Relaxed surfaces of Sc2BiS (R-3m)

Miller indices refer to the conventional cell with roughly a = 3.9 Å, c = 20.4 Å. A slab's termination, or an adsorbate's site, needn't be the most stable one. Unless it was free, the lattice is the bulk crystal's, which may come from another functional.

A (10-14) slab (6 Bi, 6 S and 12 Sc atoms), relaxed in r2SCAN:
24
Lattice="3.9006 0 0 0 8.0395 0 0 0 29.1855" pbc="T T F"
Bi 1.95 2.284 7.199
S 1.95 6.346 7.635
Sc 0 4.48 7.712
Sc 0 0.157 7.876
Sc 1.95 6.539 10.284
S 0 0.264 10.404
Sc 1.95 2.022 10.376
Bi 0 4.269 10.495
Sc 0 0.365 12.992
S 1.95 2.152 13.141
Bi 1.95 6.168 13.232
Sc 0 3.935 13.383
Sc 1.95 2.212 15.802
S 0 3.995 16.044
Bi 0 8.019 15.954
Sc 1.95 5.782 16.193
Bi 1.95 1.878 18.691
Sc 0 4.125 18.809
S 1.95 5.883 18.781
Sc 0 7.647 18.902
Sc 1.95 5.99 21.309
Sc 1.95 1.667 21.473
S 0 7.84 21.551
Bi 0 3.863 21.986
